Relaxed surfaces of TaN3MgHf (P63mc)

Miller indices refer to the conventional cell with roughly a = 3.1 Å, c = 15.4 Å. A slab's termination, or an adsorbate's site, needn't be the most stable one. Unless it was free, the lattice is the bulk crystal's, which may come from another functional.

A (10-10) slab (8 Hf, 8 Mg, 24 N and 8 Ta atoms), relaxed in r2SCAN:
48
Lattice="3.0954 0 0 0 15.6482 0 0 0 28.4036" pbc="T T F"
Ta 0 0.013 7.825
N 1.548 14.297 8.375
N 1.548 1.302 8.515
Mg 0 2.61 9.365
Hf 0 13.075 9.356
N 1.548 3.978 10.117
N 1.548 11.802 10.186
Ta 1.548 15.64 10.293
Hf 0 5.093 10.982
N 0 14.264 11.107
N 0 1.266 11.167
Mg 0 10.397 11.169
N 1.548 6.459 11.871
Mg 1.548 2.558 11.986
N 1.548 9.152 12.029
Hf 1.548 12.953 12.037
N 0 3.972 12.765
Ta 0 7.853 12.775
N 0 11.782 12.929
Ta 0 15.623 12.929
Hf 1.548 5.22 13.668
N 1.548 1.267 13.784
Mg 1.548 10.383 13.786
N 1.548 14.291 13.816
Mg 0 2.559 14.618
N 0 6.467 14.587
N 0 9.091 14.619
Hf 0 13.045 14.736
N 1.548 3.958 15.475
Ta 1.548 7.799 15.474
Ta 1.548 0.029 15.629
N 1.548 11.796 15.638
N 0 1.328 16.374
Hf 0 5.129 16.366
Mg 0 10.382 16.417
N 0 14.283 16.533
Mg 1.548 2.573 17.234
N 1.548 9.09 17.237
N 1.548 6.44 17.297
Hf 1.548 12.917 17.421
Ta 0 7.816 18.11
N 0 3.978 18.218
N 0 11.802 18.287
Hf 1.548 5.251 19.048
Mg 1.548 10.434 19.039
N 0 9.126 19.889
N 0 6.473 20.028
Ta 1.548 7.837 20.579

A (0001) slab (4 Hf, 4 Mg, 12 N and 4 Ta atoms), relaxed in r2SCAN with the first 10 atoms held:
24
Lattice="3.0954 0 0 0 5.3614 0 0 0 30.6482" pbc="T T F"
Ta 0 0 12.763
Ta 1.548 2.681 12.763
N 1.548 0.894 14.063
N 0 3.574 14.063
Mg 0 1.787 15.324
Mg 1.548 4.468 15.324
N 0 0 16.736
N 1.548 2.681 16.736
Hf 1.548 0.894 17.943
Hf 0 3.574 17.943
Mg 1.548 1.035 7.703
N 0 0.08 8.847
N 1.548 2.624 9.014
Hf 1.548 4.441 9.926
Hf 0 1.812 10.194
N 1.548 0.849 11.445
N 0 3.622 11.408
N 0 1.775 19.22
N 1.548 4.483 19.257
Ta 1.548 2.66 20.567
Ta 0 0.048 20.657
N 0 1.852 21.768
N 1.548 4.409 21.876
Mg 0 3.531 22.942

A (20-21) slab (16 Hf, 16 Mg, 48 N and 16 Ta atoms), relaxed in r2SCAN with the first 51 atoms held:
96
Lattice="3.0954 0 0 1.5477 31.411 0 0 0 29.0224" pbc="T T F"
Hf 3.095 28.391 11.726
N 1.548 19.316 11.845
Mg 3.095 10.037 11.948
Mg 1.548 2.166 12.17
Ta 1.548 23.153 12.174
N 3.095 13.943 12.282
N 1.548 6.072 12.505
N 3.095 16.577 12.508
N 1.548 27.111 12.513
N 1.548 8.705 12.73
Hf 3.095 20.442 12.839
Ta 1.548 30.949 12.842
Hf 1.548 12.571 13.061
N 3.095 3.496 13.181
Mg 3.095 25.628 13.283
Ta 3.095 7.333 13.51
Mg 1.548 17.757 13.506
N 3.095 29.535 13.618
N 1.548 0.757 13.843
N 3.095 11.291 13.849
N 1.548 21.663 13.84
N 1.548 24.296 14.066
Hf 1.548 4.623 14.174
Ta 3.095 15.129 14.177
Hf 1.548 28.162 14.397
N 3.095 19.087 14.516
Mg 1.548 9.809 14.618
Mg 3.095 1.937 14.841
Ta 3.095 22.924 14.845
N 1.548 13.715 14.953
N 3.095 5.843 15.176
N 1.548 16.348 15.179
N 3.095 26.882 15.184
N 3.095 8.476 15.401
Hf 1.548 20.214 15.51
Ta 3.095 30.72 15.513
Hf 3.095 12.342 15.732
N 1.548 3.267 15.852
Mg 1.548 25.4 15.954
Ta 1.548 7.104 16.181
Mg 3.095 17.528 16.177
N 1.548 29.306 16.289
N 3.095 0.528 16.514
N 1.548 11.062 16.52
N 3.095 21.434 16.511
N 3.095 24.067 16.737
Hf 3.095 4.394 16.845
Ta 1.548 14.9 16.848
Hf 3.095 27.933 17.068
N 1.548 18.858 17.187
Mg 3.095 9.58 17.289
Ta 3.095 0.057 7.791
N 3.095 30.049 8.212
N 1.548 1.276 8.596
Ta 3.095 15.575 9.091
Hf 1.548 28.713 9.069
N 3.095 19.64 9.292
N 1.548 14.149 9.496
Mg 3.095 2.497 9.594
N 3.095 27.396 9.787
N 1.548 16.726 9.896
Hf 1.548 20.575 10.06
Ta 3.095 31.208 10.23
Hf 3.095 12.888 10.421
N 1.548 3.767 10.515
Mg 3.095 18.102 10.699
Mg 1.548 25.828 10.72
N 1.548 29.763 10.906
N 1.548 11.547 11.119
N 3.095 0.986 11.224
N 3.095 21.902 11.262
Hf 3.095 4.793 11.499
N 3.095 24.54 11.488
Ta 1.548 15.373 11.559
Mg 1.548 1.701 17.434
Ta 1.548 22.731 17.463
N 3.095 13.441 17.629
N 3.095 16.112 17.734
N 1.548 5.603 17.886
N 1.548 26.739 17.865
N 1.548 8.251 18.021
Hf 3.095 20.033 18.265
Hf 1.548 12.031 18.406
N 3.095 3.078 18.59
Mg 3.095 25.321 18.558
Mg 1.548 17.218 18.658
Ta 3.095 6.91 18.798
N 3.095 10.854 19.197
N 1.548 21.273 19.237
N 1.548 23.93 19.342
Hf 1.548 4.259 19.52
Mg 1.548 9.452 19.891
Ta 3.095 22.581 19.894
N 3.095 5.422 20.593
N 3.095 8.084 20.664
Ta 1.548 6.745 21.25

A (10-11) slab (8 Hf, 8 Mg, 24 N and 8 Ta atoms), relaxed in r2SCAN with the first 19 atoms held:
48
Lattice="3.0954 0 0 1.5477 15.8761 0 0 0 26.89" pbc="T T F"
Ta 1.548 7.254 11.463
Hf 3.095 12.511 11.457
Hf 3.095 4.497 11.898
N 1.548 11.17 12.134
Mg 1.548 1.765 12.336
Mg 3.095 9.628 12.777
Ta 1.548 14.966 12.784
N 1.548 5.629 12.998
N 1.548 8.234 13.444
N 3.095 13.492 13.438
N 3.095 3.005 13.455
N 1.548 0.22 13.885
Ta 3.095 6.802 14.106
Hf 1.548 12.058 14.099
Hf 1.548 4.045 14.54
N 3.095 10.717 14.776
Mg 3.095 1.312 14.978
Mg 1.548 9.175 15.419
Ta 3.095 14.514 15.427
Ta 1.548 15.821 7.761
N 3.095 14.366 8.046
N 3.095 3.998 8.295
N 1.548 1.033 8.658
Hf 1.548 13.003 8.835
Hf 1.548 4.867 9.138
N 3.095 11.638 9.452
Mg 3.095 2.344 9.555
Mg 1.548 10.038 10.241
Ta 3.095 15.412 10.192
N 3.095 6.084 10.449
N 1.548 13.922 10.748
N 1.548 3.469 10.814
N 3.095 8.687 10.901
N 3.095 0.634 11.27
N 3.095 5.155 15.698
N 3.095 7.789 16.039
N 1.548 13 16.078
N 1.548 2.581 16.152
N 1.548 15.653 16.412
Ta 1.548 6.392 16.699
Hf 3.095 11.525 16.736
Hf 3.095 3.636 17.303
Mg 1.548 0.79 17.433
N 1.548 10.295 17.426
Mg 3.095 8.841 18.005
N 1.548 4.8 18.361
N 1.548 7.434 18.669
Ta 3.095 6.048 19.12

A (0001) slab (8 Hf, 8 Mg, 24 N and 8 Ta atoms), relaxed in r2SCAN with the first 20 atoms held:
48
Lattice="6.1908 0 0 -3.0954 5.3614 0 0 0 30.6482" pbc="T T F"
Ta 0 0 12.763
Ta 3.095 0 12.763
Ta -1.548 2.681 12.763
Ta 1.548 2.681 12.763
N 1.548 0.894 14.063
N 4.643 0.894 14.063
N 0 3.574 14.063
N 3.095 3.574 14.063
Mg 0 1.787 15.324
Mg 3.095 1.787 15.324
Mg -1.548 4.468 15.324
Mg 1.548 4.468 15.324
N 0 0 16.736
N 3.095 0 16.736
N -1.548 2.681 16.736
N 1.548 2.681 16.736
Hf 1.548 0.894 17.943
Hf 4.643 0.894 17.943
Hf 0 3.574 17.943
Hf 3.095 3.574 17.943
Mg 4.643 0.894 7.819
N 3.163 0.039 8.903
N 6.123 0.039 8.903
N 4.643 2.603 8.903
N 1.548 2.681 9.081
Hf -1.548 4.468 9.72
Hf 0.029 1.804 10.065
Hf 3.066 1.804 10.065
Hf 1.548 4.434 10.065
N 1.548 0.847 11.421
N -0.04 3.597 11.421
N 3.135 3.597 11.421
N 4.643 0.894 11.468
N -0.012 1.78 19.242
N 3.108 1.78 19.242
N 1.548 4.482 19.242
N -1.548 4.468 19.276
Ta 1.548 2.681 20.544
Ta 3.119 0.014 20.624
Ta 6.167 0.014 20.624
Ta 4.643 2.653 20.624
N 0.041 1.811 21.84
N 3.055 1.811 21.84
N 1.548 4.421 21.84
N -1.548 4.468 21.978
Mg 1.548 0.967 23.042
Mg 0.064 3.537 23.042
Mg 3.032 3.537 23.042
